Relaxed surfaces of AlZnPt6 (P4/mmm)

Miller indices refer to the conventional cell with roughly a = 3.9 Å, c = 7.8 Å. A slab's termination, or an adsorbate's site, needn't be the most stable one. Unless it was free, the lattice is the bulk crystal's, which may come from another functional.

A (112) slab with H added as an adsorbate (4 Al, 1 H, 24 Pt and 4 Zn atoms), relaxed in RPBE with the first 16 atoms held:
33
Lattice="5.5856 0 0 0 9.6651 0 0 0 21.091" pbc="T T F"
Zn 0 3.219 5.794
Pt 1.417 0.782 5.921
Pt 4.168 0.782 5.921
Pt 2.793 3.214 5.941
Pt 1.389 5.68 5.926
Pt 4.197 5.68 5.926
Pt 0 8.047 5.892
Al 2.793 8.06 5.993
Al 0 6.452 8.115
Pt 0 1.621 8.164
Zn 2.793 1.591 8.152
Pt 1.389 4.042 8.175
Pt 4.196 4.042 8.175
Pt 2.793 6.423 8.198
Pt 1.392 8.823 8.175
Pt 4.194 8.823 8.175
Zn 0 0.01 10.422
Pt 1.406 2.449 10.424
Pt 4.179 2.449 10.424
Pt 0 4.848 10.401
Pt 1.404 7.211 10.418
Pt 4.182 7.211 10.418
Pt 2.793 9.637 10.418
Al 2.793 4.808 10.521
Pt 1.377 0.791 12.648
Pt 4.209 0.791 12.648
Al 0 3.195 12.59
Pt 0 8.038 12.636
Pt 1.399 5.572 12.722
Pt 4.186 5.572 12.722
Pt 2.793 3.181 12.775
Zn 2.793 8.037 12.777
H 2.793 4.827 13.737

A (112) slab with H added as an adsorbate (4 Al, 1 H, 24 Pt and 4 Zn atoms), relaxed in RPBE with the first 16 atoms held:
33
Lattice="5.5856 0 0 0 9.6651 0 0 0 21.091" pbc="T T F"
Zn 0 3.219 5.794
Pt 1.417 0.782 5.921
Pt 4.168 0.782 5.921
Pt 2.793 3.214 5.941
Pt 1.389 5.68 5.926
Pt 4.197 5.68 5.926
Pt 0 8.047 5.892
Al 2.793 8.06 5.993
Al 0 6.452 8.115
Pt 0 1.621 8.164
Zn 2.793 1.591 8.152
Pt 1.389 4.042 8.175
Pt 4.196 4.042 8.175
Pt 2.793 6.423 8.198
Pt 1.392 8.823 8.175
Pt 4.194 8.823 8.175
Pt 1.4 2.429 10.416
Pt 4.185 2.429 10.416
Pt 0 4.835 10.384
Pt 1.4 7.225 10.419
Pt 4.185 7.225 10.419
Pt 2.793 9.649 10.44
Al 2.793 4.814 10.457
Zn 0 9.664 10.483
Al 0 3.186 12.599
Pt 1.401 5.567 12.647
Pt 4.185 5.567 12.647
Pt 1.389 0.832 12.734
Pt 4.197 0.832 12.734
Pt 2.793 3.219 12.674
Pt 0 8.018 12.724
Zn 2.793 8.037 12.772
H 0 9.621 13.652

A (112) slab with H added as an adsorbate (4 Al, 1 H, 24 Pt and 4 Zn atoms), relaxed in RPBE with the first 16 atoms held:
33
Lattice="5.5856 0 0 0 9.6651 0 0 0 21.091" pbc="T T F"
Zn 0 3.219 5.794
Pt 1.417 0.782 5.921
Pt 4.168 0.782 5.921
Pt 2.793 3.214 5.941
Pt 1.389 5.68 5.926
Pt 4.197 5.68 5.926
Pt 0 8.047 5.892
Al 2.793 8.06 5.993
Al 0 6.452 8.115
Pt 0 1.621 8.164
Zn 2.793 1.591 8.152
Pt 1.389 4.042 8.175
Pt 4.196 4.042 8.175
Pt 2.793 6.423 8.198
Pt 1.392 8.823 8.175
Pt 4.194 8.823 8.175
Pt 1.402 2.441 10.418
Pt 4.183 2.441 10.418
Pt 0 4.839 10.415
Pt 1.402 7.199 10.42
Pt 4.184 7.199 10.42
Pt 2.793 9.63 10.414
Zn 0 9.662 10.423
Al 2.793 4.814 10.518
Pt 1.373 0.778 12.649
Pt 4.213 0.778 12.649
Al 0 3.185 12.605
Pt 0 8.028 12.645
Pt 2.793 3.159 12.718
Pt 1.402 5.537 12.742
Pt 4.183 5.536 12.742
Zn 2.793 8.043 12.749
H 2.793 5.393 13.852

A (112) slab with H added as an adsorbate (4 Al, 1 H, 24 Pt and 4 Zn atoms), relaxed in RPBE with the first 16 atoms held:
33
Lattice="5.5856 0 0 0 9.6651 0 0 0 21.091" pbc="T T F"
Zn 0 3.219 5.794
Pt 1.417 0.782 5.921
Pt 4.168 0.782 5.921
Pt 2.793 3.214 5.941
Pt 1.389 5.68 5.926
Pt 4.197 5.68 5.926
Pt 0 8.047 5.892
Al 2.793 8.06 5.993
Al 0 6.452 8.115
Pt 0 1.621 8.164
Zn 2.793 1.591 8.152
Pt 1.389 4.042 8.175
Pt 4.196 4.042 8.175
Pt 2.793 6.423 8.198
Pt 1.392 8.823 8.175
Pt 4.194 8.823 8.175
Pt 2.793 0 10.44
Pt 1.398 2.453 10.414
Pt 4.187 2.453 10.414
Pt 0 4.865 10.389
Pt 1.393 7.257 10.425
Pt 4.193 7.257 10.425
Zn 0 0.01 10.451
Al 2.793 4.855 10.469
Al 0 3.228 12.601
Pt 1.37 0.874 12.683
Pt 4.216 0.874 12.683
Pt 2.793 3.263 12.669
Pt 1.402 5.613 12.661
Pt 4.183 5.613 12.661
Pt 0 8.108 12.765
Zn 2.793 8.075 12.777
H 0 8.464 14.304

A (112) slab with OH added as an adsorbate (4 Al, 1 H, 1 O, 24 Pt and 4 Zn atoms), relaxed in RPBE with the first 16 atoms held:
34
Lattice="5.5856 0 0 0 9.6651 0 0 0 21.091" pbc="T T F"
Zn 0 3.219 5.794
Pt 1.417 0.782 5.921
Pt 4.168 0.782 5.921
Pt 2.793 3.214 5.941
Pt 1.389 5.68 5.926
Pt 4.197 5.68 5.926
Pt 0 8.047 5.892
Al 2.793 8.06 5.993
Al 0 6.452 8.115
Pt 0 1.621 8.164
Zn 2.793 1.591 8.152
Pt 1.389 4.042 8.175
Pt 4.196 4.042 8.175
Pt 2.793 6.423 8.198
Pt 1.392 8.823 8.175
Pt 4.194 8.823 8.175
Zn 0 0.007 10.43
Pt 1.388 2.438 10.423
Pt 4.199 2.437 10.422
Pt 0 4.818 10.41
Al 2.795 4.803 10.446
Pt 1.397 7.22 10.4
Pt 4.181 7.217 10.405
Pt 2.792 9.64 10.408
Pt 1.392 0.785 12.645
Pt 4.201 0.788 12.643
Pt 2.794 3.234 12.637
Pt 1.422 5.611 12.633
Pt 4.174 5.612 12.639
Pt 0.002 8.044 12.648
Zn 2.794 8.046 12.816
Al 0 3.172 12.953
O 5.48 3.198 14.712
H 0.677 3.366 15.26

A (112) slab (4 Al, 24 Pt and 4 Zn atoms), relaxed in RPBE with the first 16 atoms held:
32
Lattice="5.5856 0 0 0 9.6651 0 0 0 21.091" pbc="T T F"
Zn 0 3.219 5.794
Pt 1.417 0.782 5.921
Pt 4.168 0.782 5.921
Pt 2.793 3.214 5.941
Pt 1.389 5.68 5.926
Pt 4.197 5.68 5.926
Pt 0 8.047 5.892
Al 2.793 8.06 5.993
Al 0 6.452 8.115
Pt 0 1.621 8.164
Zn 2.793 1.591 8.152
Pt 1.389 4.042 8.175
Pt 4.196 4.042 8.175
Pt 2.793 6.423 8.198
Pt 1.392 8.823 8.175
Pt 4.194 8.823 8.175
Zn 0 0.005 10.438
Pt 1.401 2.438 10.417
Pt 4.184 2.438 10.417
Pt 0 4.838 10.391
Pt 1.404 7.219 10.416
Pt 4.182 7.218 10.416
Pt 2.793 9.64 10.427
Al 2.793 4.811 10.478
Al 0 3.194 12.603
Pt 1.375 0.81 12.668
Pt 4.211 0.81 12.668
Pt 2.793 3.214 12.699
Pt 1.404 5.577 12.663
Pt 4.182 5.576 12.663
Pt 0 8.046 12.652
Zn 2.792 8.036 12.792
